Relaxed structures from a DFT study of Cl substituting for Si at the Σ3 (111)[1-10] symmetric tilt grain boundary in fluorite NiSi2

They can include metastable forms and reference structures, such as a clean host or a free molecule. Learned potentials proposed many of the starting structures, and made any amorphous part.

A slab (ClNi70Si139), relaxed in r2SCAN with the first 14 atoms held:
210
Lattice="9.5214 -3.2983 0 7.6171 6.5966 0 0 0 43.03" pbc="T T F"
Si 1.901 0.006 20.323
Si 5.709 0.006 20.323
Si 9.518 0.006 20.323
Si 13.326 0.006 20.323
Si 7.613 3.304 20.323
Si 11.422 3.304 20.323
Si 15.231 3.304 20.323
Si 1.901 0.006 22.709
Si 5.709 0.006 22.709
Si 9.518 0.006 22.709
Si 13.326 0.006 22.709
Si 7.613 3.304 22.709
Si 11.422 3.304 22.709
Si 15.231 3.304 22.709
Si 1.922 0.018 6.487
Si 5.731 0.018 6.487
Si 9.539 0.018 6.487
Si 13.348 0.018 6.487
Si 7.635 3.316 6.487
Si 11.443 3.316 6.487
Si 15.252 3.316 6.487
Ni 9.538 -2.18 7.194
Ni 3.825 1.118 7.194
Ni 7.633 1.118 7.194
Ni 11.442 1.118 7.194
Ni 5.729 4.416 7.194
Ni 9.538 4.416 7.194
Ni 13.346 4.416 7.194
Si 3.825 -1.08 7.886
Si 7.634 -1.08 7.886
Si 11.442 -1.08 7.886
Si 5.729 2.218 7.886
Si 9.538 2.218 7.886
Si 13.347 2.218 7.886
Si 7.634 5.516 7.886
Si 9.535 -2.184 9.475
Si 3.822 1.114 9.475
Si 7.631 1.114 9.475
Si 11.44 1.114 9.475
Si 5.727 4.412 9.475
Si 9.535 4.412 9.475
Si 13.344 4.412 9.475
Ni 3.822 -1.085 10.257
Ni 7.631 -1.085 10.256
Ni 11.439 -1.085 10.257
Ni 5.726 2.213 10.257
Ni 9.535 2.213 10.257
Ni 13.343 2.213 10.257
Ni 7.631 5.511 10.257
Si 1.917 0.014 11.028
Si 5.725 0.014 11.028
Si 9.534 0.014 11.028
Si 13.342 0.014 11.028
Si 7.63 3.312 11.028
Si 11.438 3.312 11.028
Si 15.247 3.312 11.028
Si 3.815 -1.088 12.58
Si 7.624 -1.088 12.58
Si 11.432 -1.088 12.58
Si 5.72 2.21 12.58
Si 9.528 2.21 12.58
Si 13.337 2.21 12.58
Si 7.624 5.508 12.58
Ni 1.911 0.012 13.359
Ni 5.719 0.012 13.359
Ni 9.528 0.012 13.359
Ni 13.336 0.012 13.359
Ni 7.624 3.311 13.359
Ni 11.432 3.311 13.359
Ni 15.241 3.311 13.359
Si 9.527 -2.187 14.13
Si 3.814 1.112 14.13
Si 7.623 1.112 14.13
Si 11.431 1.112 14.13
Si 5.719 4.41 14.13
Si 9.527 4.41 14.13
Si 13.336 4.41 14.13
Si 1.904 0.009 15.704
Si 5.713 0.009 15.704
Si 9.521 0.009 15.704
Si 13.33 0.009 15.704
Si 7.617 3.307 15.704
Si 11.425 3.307 15.704
Si 15.234 3.307 15.704
Ni 9.52 -2.19 16.433
Ni 3.807 1.108 16.433
Ni 7.616 1.108 16.433
Ni 11.425 1.108 16.433
Ni 5.712 4.406 16.433
Ni 9.52 4.406 16.433
Ni 13.329 4.406 16.433
Si 3.808 -1.09 17.223
Si 7.616 -1.09 17.224
Si 11.425 -1.09 17.223
Si 5.712 2.208 17.223
Si 9.521 2.208 17.223
Si 13.329 2.208 17.223
Si 7.616 5.506 17.224
Si 9.519 -2.195 18.883
Si 3.806 1.103 18.883
Si 7.614 1.103 18.884
Si 11.423 1.103 18.883
Si 5.71 4.401 18.883
Si 9.519 4.401 18.883
Si 13.327 4.401 18.883
Ni 3.806 -1.096 19.449
Ni 7.614 -1.096 19.449
Ni 11.423 -1.095 19.449
Ni 5.71 2.203 19.449
Ni 9.519 2.203 19.449
Ni 13.327 2.203 19.449
Ni 7.614 5.501 19.45
Ni 3.807 -1.095 23.589
Ni 7.615 -1.095 23.589
Ni 11.423 -1.095 23.588
Ni 5.71 2.204 23.588
Ni 9.52 2.204 23.587
Ni 13.329 2.203 23.59
Ni 7.616 5.501 23.588
Si 7.616 1.104 24.15
Si 9.519 -2.195 24.154
Si 3.807 1.105 24.154
Si 11.424 1.103 24.153
Si 5.712 4.403 24.156
Si 9.52 4.401 24.155
Si 13.328 4.401 24.153
Si 3.808 -1.087 25.816
Si 7.618 -1.09 25.815
Si 11.424 -1.089 25.815
Si 5.711 2.211 25.815
Si 9.523 2.212 25.813
Si 13.331 2.209 25.816
Si 7.617 5.508 25.814
Ni 9.522 -2.19 26.611
Ni 3.807 1.112 26.61
Ni 7.618 1.112 26.601
Ni 11.426 1.108 26.607
Ni 5.714 4.408 26.612
Ni 9.521 4.409 26.61
Ni 13.329 4.407 26.608
Si 1.906 0.01 27.334
Si 5.714 0.012 27.325
Si 9.52 0.01 27.329
Si 13.331 0.012 27.334
Si 7.619 3.308 27.332
Si 11.425 3.307 27.331
Si 15.234 3.309 27.334
Si 9.524 -2.188 28.914
Si 3.811 1.116 28.912
Si 7.62 1.113 28.905
Si 11.427 1.11 28.912
Si 5.718 4.411 28.915
Si 9.526 4.41 28.912
Si 13.331 4.411 28.912
Ni 1.911 0.011 29.682
Ni 5.718 0.017 29.663
Ni 9.519 0.012 29.671
Ni 13.333 0.017 29.68
Ni 7.625 3.308 29.678
Ni 11.429 3.306 29.675
Ni 15.235 3.312 29.681
Si 3.82 -1.091 30.449
Si 7.617 -1.085 30.457
Si 11.427 -1.084 30.451
Si 5.716 2.211 30.454
Si 9.529 2.207 30.459
Si 13.334 2.213 30.469
Si 7.621 5.508 30.453
Si 1.912 0.008 32.024
Si 5.715 0.014 32.007
Si 9.525 0.003 32.014
Si 13.335 0.013 32.025
Si 7.629 3.309 32.018
Si 11.428 3.303 32.02
Si 15.238 3.307 32.025
Ni 3.827 -1.096 32.747
Ni 7.614 -1.089 32.767
Ni 11.427 -1.086 32.751
Ni 5.718 2.21 32.763
Ni 9.531 2.199 32.774
Ni 13.333 2.213 32.786
Ni 7.62 5.503 32.756
Si 9.538 -2.2 33.569
Si 3.797 1.098 33.564
Si 7.618 1.114 33.566
Si 11.431 1.088 33.591
Si 5.731 4.411 33.575
Si 9.53 4.42 33.556
Si 13.323 4.413 33.596
Si 7.62 -1.089 35.14
Si 3.804 -1.091 35.18
Si 11.436 -1.108 35.187
Si 5.727 2.204 35.156
Si 9.528 2.198 35.173
Si 13.33 2.208 35.164
Si 7.639 5.508 35.215
Ni 9.496 -2.17 35.798
Ni 3.849 1.118 35.79
Ni 7.622 1.101 35.823
Ni 5.688 4.382 35.819
Ni 9.529 4.366 35.775
Ni 11.43 1.131 35.853
Ni 13.371 4.394 35.859
Si 5.699 0.011 36.566
Si 9.53 -0.014 36.562
Si 3.803 3.276 36.565
Si 7.626 3.328 36.628
Si 11.408 3.333 36.579
Si 15.271 3.288 36.561
Cl 7.649 3.355 38.706
